Relaxed structures: Cu(001) on ZrO2(100) (polar orthorhombic hafnia structure)

The metal film is strained to fit the substrate, and the learned potential PET-MAD placed it. DFT then relaxed the substrate's upper half and the film's two nearest planes, with the rest of the film rigid.

The interface (36 Cu, 32 O and 16 Zr atoms), relaxed in r2SCAN+rVV10:
84
Lattice="5.0613 5.0843 0 -5.0613 5.0843 0 0 0 28.4883" pbc="T T F"
O 0.03 1.287 5.5
O 0.03 6.371 5.5
O -2.561 4.002 5.714
O 2.501 4.002 5.714
Zr 1.214 2.564 6.45
Zr 1.214 7.648 6.45
Zr -1.223 5.182 6.616
Zr 3.838 5.182 6.616
O -2.308 6.746 7.29
O 2.753 6.746 7.29
O 0.113 3.856 7.591
O 0.113 8.941 7.591
O 0.116 1.322 8.09
O 0.116 6.407 8.09
O -2.267 4.3 8.458
O 2.794 4.3 8.458
Zr -1.218 2.582 9.055
Zr -1.218 7.666 9.055
Zr -3.897 5.119 9.337
Zr 1.164 5.119 9.337
O -2.884 6.916 9.902
O 2.177 6.916 9.902
O -0.193 3.813 10.425
O -0.193 8.898 10.425
O -0.193 1.271 10.615
O -0.193 6.356 10.615
O -2.879 4.356 11.13
O 2.183 4.354 11.12
Zr 1.161 2.563 11.691
Zr 1.157 7.644 11.69
Zr -1.212 5.111 11.98
Zr 3.854 5.105 11.992
O -2.24 6.865 12.539
O 2.829 6.889 12.531
O 0.111 3.83 12.977
O 0.136 8.916 12.977
O 0.108 1.268 13.418
O 0.12 6.346 13.412
O -2.255 4.31 13.82
O 2.784 4.267 13.75
Zr -1.255 2.602 14.348
Zr -1.221 7.689 14.347
Zr 1.164 5.027 14.627
Zr -3.853 5.129 14.663
O 2.357 6.609 15.185
O -2.776 6.795 15.199
O -0.066 8.878 15.55
O 0.056 3.571 15.579
Cu 3.791 4.274 17.223
Cu 2.37 6.228 17.163
Cu -2.478 7.177 17.172
Cu 0.808 8.05 17.225
Cu -0.816 2.692 17.331
Cu 1.174 4.121 17.332
Cu -0.415 5.939 17.289
Cu 0.621 0.747 17.432
Cu -2.426 4.527 17.404
Cu -2.537 2.761 19.147
Cu -0.817 7.626 19.131
Cu 0.843 2.501 19.208
Cu -0.707 4.334 19.218
Cu 0.992 6.036 19.224
Cu 4.049 6.021 19.171
Cu 2.535 4.197 19.258
Cu -4.309 4.334 19.282
Cu -2.496 5.961 19.295
Cu 0.854 0.902 21.133
Cu -0.833 2.597 21.133
Cu 2.541 2.597 21.133
Cu -2.521 4.292 21.133
Cu 0.854 4.292 21.133
Cu 4.228 4.292 21.133
Cu -0.834 5.987 21.133
Cu 2.541 5.987 21.133
Cu 0.854 7.681 21.133
Cu -0.833 0.902 22.914
Cu -2.521 2.597 22.914
Cu 0.854 2.597 22.914
Cu -4.208 4.292 22.914
Cu -0.834 4.292 22.914
Cu 2.541 4.292 22.914
Cu -2.521 5.987 22.914
Cu 0.854 5.987 22.914
Cu -0.833 7.681 22.914

The strained film alone (36 Cu atoms), relaxed in r2SCAN+rVV10:
36
Lattice="5.0613 5.0843 0 -5.0613 5.0843 0 0 0 28.4883" pbc="T T F"
Cu 0.639 0.718 17.298
Cu -0.839 2.647 17.33
Cu 1.105 4.113 17.31
Cu 3.831 4.263 17.296
Cu -2.377 4.529 17.312
Cu -0.431 5.983 17.287
Cu 2.347 6.181 17.292
Cu -2.485 7.275 17.297
Cu 0.82 8.064 17.296
Cu 0.836 2.459 19.18
Cu -2.528 2.763 19.172
Cu -0.69 4.313 19.177
Cu 4.065 5.995 19.165
Cu -0.807 7.651 19.181
Cu 2.494 4.193 19.273
Cu -4.294 4.375 19.251
Cu -2.468 5.926 19.272
Cu 0.96 6.035 19.252
Cu 0.854 0.902 21.133
Cu -0.833 2.597 21.133
Cu 2.541 2.597 21.133
Cu -2.521 4.292 21.133
Cu 0.854 4.292 21.133
Cu 4.228 4.292 21.133
Cu -0.834 5.987 21.133
Cu 2.541 5.987 21.133
Cu 0.854 7.681 21.133
Cu -0.833 0.902 22.914
Cu -2.521 2.597 22.914
Cu 0.854 2.597 22.914
Cu -4.208 4.292 22.914
Cu -0.834 4.292 22.914
Cu 2.541 4.292 22.914
Cu -2.521 5.987 22.914
Cu 0.854 5.987 22.914
Cu -0.833 7.681 22.914

The substrate's slab alone (32 O and 16 Zr atoms), relaxed in r2SCAN+rVV10:
48
Lattice="5.0613 5.0843 0 -5.0613 5.0843 0 0 0 28.4883" pbc="T T F"
O 0.03 1.287 5.5
O 0.03 6.371 5.5
O -2.561 4.002 5.714
O 2.501 4.002 5.714
Zr 1.214 2.564 6.45
Zr 1.214 7.648 6.45
Zr -1.223 5.182 6.616
Zr 3.838 5.182 6.616
O -2.308 6.746 7.29
O 2.753 6.746 7.29
O 0.113 3.856 7.591
O 0.113 8.941 7.591
O 0.116 1.322 8.09
O 0.116 6.407 8.09
O -2.267 4.3 8.458
O 2.794 4.3 8.458
Zr -1.218 2.582 9.055
Zr -1.218 7.666 9.055
Zr -3.897 5.119 9.337
Zr 1.164 5.119 9.337
O -2.884 6.916 9.902
O 2.177 6.916 9.902
O -0.193 3.813 10.425
O -0.193 8.898 10.425
O -0.193 1.271 10.615
O -0.193 6.356 10.615
O -2.868 4.337 11.105
O 2.193 4.337 11.105
Zr 1.165 2.571 11.699
Zr 1.165 7.655 11.699
Zr -1.221 5.112 11.976
Zr 3.84 5.112 11.976
O -2.277 6.818 12.58
O 2.784 6.818 12.58
O 0.116 3.861 12.944
O 0.116 8.946 12.944
O 0.109 1.308 13.447
O 0.109 6.393 13.447
O -2.315 4.185 13.733
O 2.746 4.186 13.733
Zr -1.225 2.631 14.419
Zr -1.225 7.715 14.419
Zr -3.847 5.098 14.58
Zr 1.214 5.098 14.579
O -2.559 6.532 15.32
O 2.502 6.532 15.32
O 0.027 3.823 15.531
O 0.027 8.908 15.531

The strained film alone (36 Cu atoms), relaxed in r2SCAN+rVV10:
36
Lattice="5.0613 5.0843 0 -5.0613 5.0843 0 0 0 28.4883" pbc="T T F"
Cu -0.623 1.977 17.548
Cu -2.31 3.671 17.548
Cu 1.064 3.671 17.548
Cu -3.997 5.366 17.548
Cu -0.623 5.366 17.548
Cu 2.752 5.366 17.548
Cu -2.31 7.061 17.548
Cu 1.064 7.061 17.548
Cu -0.623 8.756 17.548
Cu 1.065 1.978 19.399
Cu -0.623 3.672 19.399
Cu 2.752 3.672 19.399
Cu -2.31 5.367 19.399
Cu 1.065 5.367 19.399
Cu 4.439 5.367 19.399
Cu -0.623 7.062 19.399
Cu 2.752 7.062 19.399
Cu 1.064 8.757 19.399
Cu -0.622 1.978 21.3
Cu -2.31 3.673 21.3
Cu 1.065 3.673 21.3
Cu -3.997 5.368 21.3
Cu -0.622 5.368 21.3
Cu 2.752 5.368 21.3
Cu -2.309 7.062 21.3
Cu 1.065 7.062 21.3
Cu -0.622 8.757 21.3
Cu 1.065 1.978 23.08
Cu -0.622 3.673 23.08
Cu 2.752 3.673 23.08
Cu -2.309 5.368 23.08
Cu 1.065 5.368 23.08
Cu 4.439 5.368 23.08
Cu -0.622 7.062 23.08
Cu 2.752 7.062 23.08
Cu 1.065 8.757 23.08
